Relaxed structures from a DFT study of an As vacancy near the interface of Al2O3 on cation-terminated In0.5Ga0.5As(001)

They can include metastable forms and reference structures, such as a clean host or a free molecule. Learned potentials proposed many of the starting structures, and made any amorphous part.

A periodic cell (Al58As47Ga28H2In28O98, charge -3), relaxed in r2SCAN:
261
Lattice="11.849 0 0 0 11.7451 0 0.4268 0.5867 31.418" pbc="T T T"
In 6.589 5.677 0.046
In 0.552 0.09 0.143
Ga 2.727 3.336 0.237
In 11.42 6.592 0.335
O 8.218 10.874 0.298
Ga 3.081 9.264 0.939
Ga 9.139 9.376 0.97
In 7.698 1.036 1.326
As 4.439 4.723 1.51
As 10.212 4.619 1.594
As 1.689 7.431 1.759
As 7.611 7.525 1.771
As 4.691 10.846 1.768
As 1.792 1.664 1.86
As 10.794 10.709 2.085
In 5.837 2.753 2.662
In 0.059 3.188 3.062
Ga 3.174 6.04 3.179
Ga 8.891 5.969 3.217
In 5.972 9.078 3.181
Ga 3.158 0.175 3.334
Ga 9.126 0.26 3.353
In 0.247 8.918 3.369
As 7.481 4.359 4.486
As 1.74 4.57 4.616
As 4.478 1.723 4.728
As 10.332 7.457 4.687
As 4.444 7.558 4.698
As 7.723 10.399 4.708
As 10.436 1.782 4.772
As 1.787 10.451 4.815
In 6.065 5.965 6.002
In 6.101 0.182 6.086
Ga 3.077 3.138 6.139
Ga 8.954 3.183 6.104
In 0.15 6.036 6.104
In 0.139 0.219 6.159
Ga 8.99 8.929 6.169
Ga 3.131 8.997 6.224
As 7.646 1.675 7.626
As 4.435 4.629 7.607
As 10.355 4.611 7.616
As 1.707 7.532 7.642
As 7.604 7.454 7.608
As 10.353 10.473 7.609
As 1.73 1.679 7.662
As 4.495 10.503 7.652
Ga 3.103 0.216 9.088
Ga 9.005 0.201 9.067
In 11.939 3.132 9.081
In 6.033 3.154 9.055
Ga 3.08 6.077 9.07
Ga 9.008 6.071 9.071
In 6.052 8.979 9.071
In 11.943 9.019 9.07
As 1.687 10.504 10.548
As 4.441 1.707 10.573
As 10.353 1.667 10.587
As 1.68 4.649 10.552
As 7.634 4.631 10.562
As 4.438 7.527 10.575
As 10.358 7.541 10.574
As 7.639 10.47 10.556
In 6.079 0.253 11.999
Ga 3.05 3.194 11.982
Ga 9.001 3.183 12.009
Ga 3.026 9.004 11.961
Ga 8.985 9 12.014
In 6.065 6.099 12.06
In 11.961 6.103 12.066
In 11.958 11.956 12.058
As 4.408 10.483 13.358
As 1.668 1.794 13.481
As 7.635 1.774 13.497
As 4.417 4.632 13.495
As 10.365 4.621 13.55
As 10.323 10.455 13.5
As 1.675 7.618 13.556
As 7.661 7.558 13.578
Ga 3.087 12.001 14.741
Ga 3.059 6.104 14.936
In 5.996 9.114 14.889
Ga 8.998 12.009 14.883
In 5.974 3.169 15.003
In 11.944 3.203 15.093
Ga 9.023 6.051 15.062
In 11.815 8.97 15.064
As 1.609 10.701 16.203
As 4.482 1.474 16.347
As 7.45 10.762 16.304
As 4.495 7.56 16.394
As 10.363 1.579 16.485
As 7.634 4.543 16.531
As 1.758 4.717 16.499
As 10.37 7.436 16.695
Ga 2.898 9.064 17.416
Ga 8.746 9.121 17.501
Ga 3.062 2.931 17.642
In 6.415 6.45 17.811
In 0.427 0.507 18
Ga 8.875 2.831 17.986
O 1.518 8.026 18.166
In 6.075 0.414 18.282
In 0.483 6.21 18.319
O 7.375 8.175 18.411
O 1.609 2.151 18.6
O 7.842 1.521 18.914
O 4.328 3.37 18.951
H 9.66 3.704 19.002
O 2.814 10.049 19.087
O 8.74 10.194 19.112
O 3.367 6.063 19.515
O 4.326 0.739 19.6
Al 1.353 9.019 19.597
O 5.721 10.28 19.672
O 0.72 4.659 19.784
Al 4.571 4.875 19.803
O 6.07 5.858 19.809
Al 7.221 9.327 19.77
O 11.506 9.38 19.846
O 11.643 11.807 19.92
Al 1.146 2.986 20.087
Al 10.183 10.679 20.119
Al 4.034 10.828 20.149
O 11.786 7.001 20.476
Al 4.385 2.281 20.591
Al 8.012 1.521 20.737
O 11.448 2.55 20.821
O 6.279 2.258 20.882
Al 3.1 6.854 21.004
O 2.266 8.361 20.959
O 9.576 0.533 21.089
O 2.602 2.968 21.096
O 7.196 8.25 21.209
Al 0.449 5.555 21.269
O 4.748 4.061 21.388
Al 6.201 6.751 21.38
Al 11.011 8.385 21.352
O 9.584 9.578 21.402
O 8.566 3.143 21.493
Al 11.415 0.877 21.6
O 3.175 10.668 21.783
Al 6.709 3.732 21.921
O 7.354 11.956 21.878
Al 10.288 3.334 21.958
O 2.12 5.71 21.985
O 4.551 6.969 21.984
O 4.322 1.208 22.17
O 10.934 4.966 22.241
O 1.226 0.974 22.336
O 6.921 5.481 22.385
Al 3.049 4.125 22.452
O 9.903 7.44 22.476
Al 8.502 8.598 22.519
O 0.346 9.087 22.537
Al 2.162 9.295 22.482
Al 6.002 1.096 22.619
Al 8.991 11.528 22.797
Al 2.846 12.161 22.808
O 10.873 11.464 22.978
O 11.002 2.385 23.266
O 6.522 2.718 23.351
Al 10.251 6.083 23.52
O 1.549 3.827 23.571
O 4.147 4.784 23.71
O 2.913 8.178 23.65
O 8.569 10.012 23.675
Al 1.002 2.122 23.76
O 7.636 7.738 23.85
Al 11.81 10.277 23.824
O 8.872 1.206 23.918
Al 3.807 6.609 23.853
Al 7.205 6.061 24.096
O 1.802 10.411 24.055
O 2.722 1.458 24.262
O 8.923 5.239 24.274
O 6.272 12.198 24.323
O 11.731 6.418 24.456
Al 7.365 1.796 24.583
Al 1.159 5.168 24.726
O 5.339 6.874 24.682
Al 10.29 1.732 24.945
Al 8.181 9.008 25.135
Al 2.446 9.08 25.123
O 12.072 1.442 25.201
Al 5.037 4.579 25.233
O 2.606 6.007 25.222
O 11.022 9.621 25.245
O 6.777 4.792 25.253
O 6.382 9.577 25.401
O 9.476 7.644 25.597
Al 8.528 4.191 25.749
Al 11.404 7.832 25.744
Al 3.642 1.458 25.783
O 10.248 3.415 25.813
Al 5.978 11.258 25.813
O 4.63 2.983 25.941
Al 5.443 8.183 25.905
O 7.857 2.545 26.028
O 4.328 11.645 26.041
O 1.262 8.386 26.208
O 3.759 8.719 26.224
O 9.714 0.543 26.296
O 1.043 4.323 26.284
O 8.6 9.784 26.734
Al 10.285 10.566 26.735
Al 0.759 1.052 26.802
O 4.507 5.354 26.84
Al 2.617 5.116 27.01
O 2.408 1.482 27.081
Al 11.447 3.68 27.111
O 11.129 6.62 27.087
Al 9.352 6.741 27.113
O 6.593 7.466 27.069
O 12.105 11.191 27.07
O 6.797 12.114 27.185
O 8.681 5.133 27.271
Al 8.395 1.309 27.432
Al 2.638 8.093 27.603
Al 4.838 3.661 27.727
O 11.58 2.059 27.837
O 1.911 6.469 27.96
Al 5.602 6.353 28.117
Al 7.675 8.988 28.133
O 3.092 3.8 28.167
O 10.842 9.47 28.218
O 4.92 2.085 28.447
O 4.183 7.54 28.422
O 8.566 2.73 28.504
O 6.197 4.648 28.46
Al 12.105 6.232 28.483
O 8.862 7.594 28.519
O 6.057 9.704 28.457
Al 0.433 10.372 28.601
Al 5.583 12.164 28.639
Al 3.113 1.9 28.719
Al 7.932 4.299 28.733
O 11.797 4.504 28.684
O 2.019 9.512 28.69
O 9.298 12.134 28.858
O 3.797 11.837 29.06
Al 10.766 1.281 29.252
Al 5.224 8.547 29.454
Al 10.011 8.564 29.535
O 8.482 9.661 29.63
O 6.218 7.109 29.745
O 11.438 7.216 29.714
O 11.88 11.684 29.746
Al 3.095 10.452 29.789
O 1.773 2.078 29.874
Al 0.703 3.501 30.006
Al 8.167 11.343 30.03
O 6.652 12.108 29.962
O 8.33 4.85 30.393
O 11.008 2.603 30.476
H 4.142 3.268 30.645
O 4.213 9.34 30.604
O 1.537 4.622 31.048
O 10.531 8.879 31.231
O 2.251 10.798 31.28
Ga 9.397 3.508 31.374

A periodic cell (Al58As47Ga28H2In28O98, charge -2, net moment 1 μB), relaxed in r2SCAN:
261
Lattice="11.849 0 0 0 11.7451 0 0.4268 0.5867 31.418" pbc="T T T"
Ga 9.168 3.168 0.034
In 6.609 5.734 0.043
O 7.891 10.681 0.195
In 0.448 11.74 0.223
Ga 2.728 3.293 0.286
In 11.383 6.703 0.317
In 6.001 0.015 0.479
Ga 2.948 9.118 0.901
Ga 9.066 9.421 0.951
Ga 7.489 2.006 1.356
As 4.452 4.747 1.528
As 10.327 4.726 1.65
As 1.568 7.433 1.845
As 7.592 7.548 1.78
As 1.713 1.683 1.865
As 4.426 10.533 2.107
As 10.505 10.987 2.067
In 11.831 3.122 3.214
In 5.907 3.227 3.179
Ga 3.105 6.035 3.231
Ga 8.931 6.077 3.22
In 0.065 9.167 3.251
Ga 3.01 0.326 3.421
In 6.092 8.971 3.446
As 10.082 1.667 4.53
As 7.807 10.608 4.534
As 1.686 4.58 4.65
As 7.574 4.628 4.707
As 10.324 7.586 4.672
As 4.47 1.745 4.794
As 4.332 7.567 4.751
As 1.664 10.54 4.818
In 11.776 0.365 6.039
In 6.142 0.14 6.084
Ga 9.036 3.177 6.121
In 0.111 6.123 6.096
Ga 8.899 9.083 6.09
Ga 3.026 3.181 6.191
In 5.981 6.11 6.173
Ga 3.028 9.08 6.233
As 1.626 1.699 7.609
As 7.62 1.72 7.619
As 10.342 4.686 7.618
As 7.601 7.596 7.629
As 10.309 10.534 7.59
As 4.441 10.556 7.635
As 4.394 4.645 7.66
As 1.663 7.584 7.654
Ga 8.972 0.249 9.062
Ga 3.029 0.26 9.057
In 6.021 3.169 9.08
In 11.918 3.196 9.079
Ga 3.039 6.124 9.091
Ga 8.979 6.141 9.067
In 6 9.062 9.095
In 11.89 9.083 9.06
As 1.653 10.539 10.541
As 4.391 1.73 10.555
As 10.335 1.711 10.573
As 1.655 4.688 10.564
As 7.617 4.677 10.552
As 4.414 7.566 10.577
As 10.334 7.59 10.575
As 7.613 10.527 10.567
In 6.04 0.295 12
Ga 3.029 3.223 11.981
Ga 8.988 3.22 11.998
Ga 2.999 9.038 11.956
Ga 8.956 9.04 12.016
In 11.932 0.251 12.051
In 6.046 6.133 12.057
In 11.932 6.143 12.069
As 4.39 10.504 13.354
As 1.655 1.815 13.479
As 7.623 1.805 13.484
As 10.355 4.64 13.548
As 4.41 4.652 13.486
As 10.309 10.486 13.496
As 1.663 7.641 13.551
As 7.652 7.581 13.576
Ga 3.073 12.018 14.737
Ga 8.988 0.294 14.878
Ga 3.053 6.122 14.925
In 5.987 9.137 14.88
In 5.969 3.192 14.996
In 11.936 3.219 15.092
Ga 9.017 6.067 15.057
In 11.805 8.994 15.053
As 1.608 10.706 16.203
As 4.495 1.475 16.332
As 7.459 10.766 16.301
As 4.501 7.567 16.378
As 10.368 1.588 16.492
As 7.641 4.544 16.527
As 1.77 4.715 16.489
As 10.381 7.441 16.682
Ga 2.908 9.066 17.398
Ga 8.764 9.122 17.489
Ga 3.079 2.923 17.626
In 6.422 6.454 17.789
In 0.434 0.501 18.005
Ga 8.884 2.836 17.993
O 1.542 8.011 18.153
In 6.096 0.409 18.266
In 0.496 6.2 18.299
O 7.39 8.172 18.392
O 1.634 2.134 18.591
O 7.865 1.509 18.921
O 4.351 3.346 18.943
H 9.656 3.712 19.017
O 2.835 10.038 19.083
O 8.767 10.18 19.114
O 3.392 6.036 19.51
O 4.356 0.717 19.602
Al 1.381 9.002 19.583
O 5.746 10.26 19.677
O 0.747 4.637 19.768
Al 4.603 4.853 19.786
O 6.095 5.843 19.792
Al 7.243 9.312 19.755
O 11.531 9.354 19.831
O 11.69 11.779 19.944
Al 1.179 2.971 20.075
Al 10.218 10.656 20.116
Al 4.064 10.803 20.14
O 11.819 6.975 20.469
Al 4.407 2.263 20.576
Al 8.044 1.494 20.739
O 11.497 2.517 20.833
O 6.307 2.228 20.891
O 2.298 8.336 20.944
Al 3.129 6.828 20.996
O 9.608 0.506 21.1
O 2.631 2.947 21.09
O 7.23 8.225 21.192
Al 0.488 5.529 21.251
Al 11.043 8.357 21.334
O 4.783 4.042 21.376
Al 6.231 6.729 21.359
O 9.624 9.551 21.398
O 8.603 3.112 21.501
Al 11.466 0.851 21.616
O 3.224 10.638 21.794
Al 6.744 3.707 21.91
O 7.382 11.944 21.91
Al 10.329 3.301 21.959
O 2.155 5.676 21.989
O 4.584 6.944 21.98
O 4.341 1.213 22.172
O 10.989 4.929 22.238
O 1.284 0.945 22.385
Al 3.103 4.096 22.44
O 6.96 5.457 22.361
O 9.936 7.408 22.469
Al 8.534 8.567 22.49
O 0.376 9.063 22.519
Al 2.193 9.265 22.465
Al 6.022 1.099 22.611
Al 9.024 11.507 22.796
Al 2.907 12.123 22.824
O 10.909 11.446 22.996
O 11.042 2.352 23.275
O 6.56 2.706 23.352
Al 10.305 6.048 23.502
O 1.639 3.764 23.607
O 2.919 8.119 23.628
O 4.194 4.764 23.703
O 8.593 9.979 23.655
Al 1.067 2.077 23.794
Al 3.839 6.575 23.818
O 7.651 7.703 23.826
Al 11.844 10.239 23.812
O 8.892 1.166 23.946
Al 7.283 6.012 24.057
O 1.829 10.35 24.061
O 8.973 5.194 24.245
O 6.223 0.467 24.366
O 2.834 1.302 24.36
O 11.78 6.373 24.45
Al 7.385 1.784 24.587
Al 1.215 5.123 24.735
O 5.331 6.844 24.71
Al 10.339 1.713 24.938
Al 2.435 8.993 25.096
Al 8.212 8.958 25.09
O 12.123 1.453 25.233
O 2.655 5.973 25.238
O 11.052 9.576 25.228
Al 5.067 4.636 25.252
O 6.819 4.798 25.251
O 6.393 9.56 25.369
O 9.51 7.588 25.56
Al 8.567 4.172 25.735
Al 11.431 7.785 25.721
O 10.284 3.396 25.82
Al 3.738 1.461 25.89
Al 5.436 8.181 25.89
Al 6.135 11.24 25.856
O 7.891 2.538 26.027
O 4.666 3.022 25.968
O 1.273 8.334 26.212
O 3.761 8.758 26.21
O 9.783 0.529 26.304
O 1.082 4.309 26.309
O 4.617 11.797 26.519
O 8.618 9.738 26.673
Al 10.318 10.533 26.693
Al 0.791 1.049 26.835
O 4.545 5.37 26.885
Al 2.647 5.113 27.038
O 12.151 11.172 27.045
O 2.441 1.487 27.122
Al 11.476 3.679 27.126
O 11.164 6.589 27.078
Al 9.398 6.699 27.083
O 6.598 7.489 27.072
O 6.998 12.072 27.203
O 8.713 5.108 27.256
Al 8.487 1.337 27.413
Al 2.639 8.099 27.602
Al 4.877 3.665 27.755
O 11.598 2.062 27.866
O 1.936 6.468 27.981
Al 7.643 8.906 28.032
Al 5.615 6.361 28.132
O 3.132 3.812 28.213
O 10.842 9.477 28.191
O 4.192 7.562 28.411
O 6.031 9.732 28.375
Al 5.457 12.077 28.359
O 4.944 2.076 28.454
O 8.627 2.74 28.514
O 6.239 4.661 28.497
Al 12.129 6.234 28.492
O 8.874 7.541 28.473
Al 0.427 10.383 28.591
Al 7.984 4.308 28.739
O 11.818 4.508 28.705
O 2.014 9.511 28.69
Al 3.119 1.927 28.779
O 9.313 12.159 28.89
O 3.749 11.877 29.135
Al 10.769 1.328 29.288
Al 5.221 8.588 29.422
Al 9.992 8.551 29.478
O 8.448 9.607 29.49
O 6.231 7.162 29.737
O 11.442 7.245 29.695
O 11.875 11.704 29.725
Al 3.058 10.47 29.798
O 6.53 11.987 29.833
O 1.762 2.091 29.916
Al 8.146 11.259 29.859
Al 0.73 3.521 30.04
O 8.386 4.888 30.397
O 10.981 2.677 30.521
O 4.227 9.38 30.598
H 4.178 3.199 30.726
O 1.586 4.639 31.06
O 10.447 8.912 31.187
O 2.195 10.745 31.286

A periodic cell (Al58As47Ga28H2In28O98, charge -2, net moment 1 μB), relaxed in r2SCAN:
261
Lattice="11.849 0 0 0 11.7451 0 0.4268 0.5867 31.418" pbc="T T T"
In 6.59 5.657 0.029
In 0.568 0.112 0.105
Ga 2.726 3.289 0.235
In 11.432 6.568 0.318
O 8.195 10.842 0.291
Ga 3.081 9.272 0.925
Ga 9.105 9.327 0.954
In 7.639 0.971 1.238
As 4.475 4.664 1.527
As 10.196 4.607 1.578
As 1.689 7.437 1.76
As 7.585 7.506 1.765
As 4.694 10.85 1.764
As 1.775 1.65 1.867
As 10.736 10.725 2.036
In 5.939 2.849 2.878
In 0.046 3.192 3.047
Ga 3.173 6.021 3.185
Ga 8.907 5.985 3.199
In 5.944 9.058 3.167
Ga 3.153 0.17 3.322
Ga 9.108 0.173 3.434
In 0.226 8.944 3.364
As 7.519 4.421 4.545
As 1.724 4.563 4.612
As 4.46 1.697 4.748
As 10.395 1.788 4.748
As 10.331 7.468 4.68
As 4.422 7.558 4.697
As 7.665 10.375 4.728
As 1.775 10.464 4.805
In 6.038 5.999 6.04
In 6.078 0.178 6.134
Ga 3.065 3.148 6.147
Ga 8.953 3.177 6.145
In 0.146 6.041 6.106
In 0.118 0.224 6.152
Ga 9 8.932 6.18
Ga 3.105 8.998 6.225
As 7.636 1.674 7.641
As 4.425 4.627 7.614
As 10.354 4.618 7.619
As 1.696 7.533 7.643
As 7.601 7.472 7.614
As 10.349 10.478 7.611
As 1.712 1.684 7.65
As 4.47 10.489 7.663
Ga 3.082 0.217 9.092
Ga 8.999 0.2 9.084
In 11.935 3.139 9.094
In 6.023 3.157 9.074
Ga 3.07 6.079 9.08
Ga 9.001 6.076 9.079
In 6.04 8.983 9.093
In 11.936 9.02 9.08
As 4.426 1.705 10.57
As 10.349 1.668 10.588
As 7.628 4.636 10.562
As 1.674 4.653 10.556
As 4.429 7.524 10.579
As 10.351 7.542 10.575
As 1.676 10.506 10.55
As 7.631 10.475 10.563
In 6.068 0.257 12.008
Ga 3.042 3.195 11.988
Ga 8.995 3.185 12.013
Ga 3.019 9.005 11.966
Ga 8.977 9 12.021
In 6.058 6.099 12.071
In 11.954 6.105 12.075
In 11.951 11.958 12.069
As 4.401 10.482 13.357
As 1.662 1.796 13.482
As 7.628 1.778 13.495
As 4.412 4.629 13.495
As 10.359 4.62 13.549
As 10.318 10.454 13.5
As 1.67 7.62 13.555
As 7.655 7.56 13.579
Ga 3.083 12.002 14.743
Ga 3.055 6.106 14.937
In 5.991 9.118 14.893
Ga 8.993 12.011 14.883
In 5.969 3.17 15.009
In 11.939 3.205 15.099
Ga 9.019 6.052 15.064
In 11.811 8.972 15.07
As 1.606 10.701 16.201
As 4.482 1.47 16.345
As 7.448 10.764 16.302
As 4.492 7.559 16.39
As 10.361 1.576 16.483
As 7.633 4.543 16.529
As 1.757 4.717 16.496
As 10.368 7.435 16.693
Ga 2.898 9.064 17.413
Ga 8.746 9.122 17.499
Ga 3.064 2.929 17.639
In 6.416 6.452 17.808
In 0.429 0.506 18.001
Ga 8.877 2.829 17.986
O 1.517 8.028 18.16
In 6.077 0.413 18.286
In 0.487 6.211 18.319
O 7.372 8.178 18.405
O 1.61 2.151 18.594
O 7.845 1.519 18.912
O 4.331 3.371 18.944
H 9.662 3.706 18.997
O 2.815 10.05 19.082
O 8.742 10.193 19.109
O 3.37 6.065 19.51
O 4.328 0.74 19.596
Al 1.353 9.02 19.594
O 5.724 10.283 19.668
O 0.727 4.658 19.779
Al 4.573 4.875 19.797
O 6.072 5.859 19.804
Al 7.222 9.328 19.768
O 11.505 9.379 19.841
O 11.647 11.805 19.918
Al 1.15 2.986 20.083
Al 10.185 10.679 20.116
Al 4.035 10.828 20.145
O 11.791 7 20.472
Al 4.39 2.282 20.587
Al 8.016 1.52 20.735
O 11.453 2.548 20.817
O 6.283 2.257 20.878
Al 3.105 6.857 20.999
O 2.269 8.362 20.954
O 9.58 0.533 21.088
O 2.607 2.967 21.092
O 7.199 8.25 21.206
Al 0.457 5.555 21.264
Al 11.012 8.384 21.347
O 4.753 4.062 21.382
Al 6.205 6.752 21.374
O 9.587 9.58 21.401
O 8.571 3.143 21.49
Al 11.419 0.877 21.598
O 3.178 10.669 21.781
Al 6.715 3.732 21.914
O 7.358 11.958 21.881
Al 10.294 3.334 21.952
O 2.127 5.711 21.982
O 4.556 6.97 21.982
O 4.328 1.212 22.167
O 10.943 4.965 22.235
O 1.231 0.973 22.334
Al 3.057 4.125 22.446
O 6.928 5.482 22.378
O 9.904 7.439 22.473
Al 8.504 8.599 22.516
O 0.348 9.088 22.532
Al 2.164 9.296 22.478
Al 6.006 1.099 22.619
Al 8.995 11.529 22.795
Al 2.853 12.165 22.8
O 10.876 11.468 22.982
O 11.007 2.386 23.263
O 6.528 2.723 23.348
Al 10.262 6.081 23.509
O 1.559 3.825 23.57
O 2.914 8.174 23.646
O 4.154 4.787 23.704
O 8.572 10.013 23.675
Al 1.01 2.121 23.755
Al 3.813 6.61 23.84
O 7.634 7.739 23.849
Al 11.813 10.276 23.82
O 8.874 1.208 23.921
Al 7.224 6.056 24.083
O 1.802 10.406 24.056
O 6.272 0.46 24.33
O 2.731 1.451 24.263
O 8.934 5.238 24.266
O 11.738 6.418 24.451
Al 7.369 1.803 24.583
Al 1.167 5.167 24.72
O 5.337 6.867 24.689
Al 10.299 1.73 24.935
Al 8.184 9.009 25.131
Al 2.446 9.074 25.118
O 12.079 1.446 25.199
Al 5.043 4.602 25.229
O 2.615 6.003 25.224
O 11.026 9.619 25.243
O 6.787 4.798 25.25
O 6.385 9.582 25.406
O 9.477 7.644 25.594
Al 8.535 4.191 25.738
Al 11.408 7.831 25.734
Al 3.654 1.465 25.782
O 10.251 3.411 25.811
Al 5.989 11.264 25.821
O 4.631 3 25.94
Al 5.444 8.186 25.897
O 7.856 2.548 26.035
O 4.348 11.663 26.078
O 1.264 8.382 26.21
O 3.761 8.724 26.221
O 9.722 0.545 26.297
O 1.048 4.326 26.283
O 8.603 9.78 26.735
Al 10.288 10.563 26.728
Al 0.768 1.053 26.795
O 4.515 5.364 26.848
Al 2.623 5.119 27.003
O 2.415 1.487 27.08
Al 11.452 3.68 27.103
O 11.133 6.618 27.079
Al 9.358 6.739 27.106
O 6.59 7.487 27.083
O 12.108 11.194 27.068
O 6.815 12.113 27.201
O 8.687 5.131 27.264
Al 8.405 1.313 27.425
Al 2.642 8.096 27.597
Al 4.846 3.666 27.72
O 11.593 2.062 27.837
O 1.921 6.469 27.96
Al 5.598 6.358 28.116
Al 7.672 8.976 28.125
O 3.099 3.804 28.171
O 10.846 9.47 28.22
O 4.931 2.092 28.447
O 4.185 7.552 28.426
O 8.594 2.73 28.513
O 6.204 4.652 28.461
Al 12.114 6.233 28.467
O 8.866 7.583 28.518
O 6.07 9.723 28.485
Al 0.436 10.372 28.593
Al 5.593 12.171 28.643
Al 3.124 1.905 28.711
Al 7.939 4.298 28.714
O 11.8 4.506 28.682
O 2.023 9.517 28.687
O 9.3 12.128 28.859
O 3.805 11.849 29.077
Al 10.765 1.281 29.236
Al 5.227 8.553 29.457
Al 10.017 8.554 29.526
O 8.486 9.648 29.631
O 11.451 7.212 29.706
O 11.881 11.686 29.742
O 6.211 7.108 29.753
Al 3.095 10.457 29.782
O 1.784 2.085 29.876
Al 0.709 3.507 29.995
Al 8.161 11.329 30.007
O 6.661 12.137 29.981
O 8.331 4.838 30.384
O 11.014 2.598 30.474
O 4.212 9.346 30.606
H 4.162 3.243 30.653
O 1.545 4.61 31.061
O 10.525 8.849 31.234
Ga 9.389 3.481 31.327
O 2.243 10.798 31.276
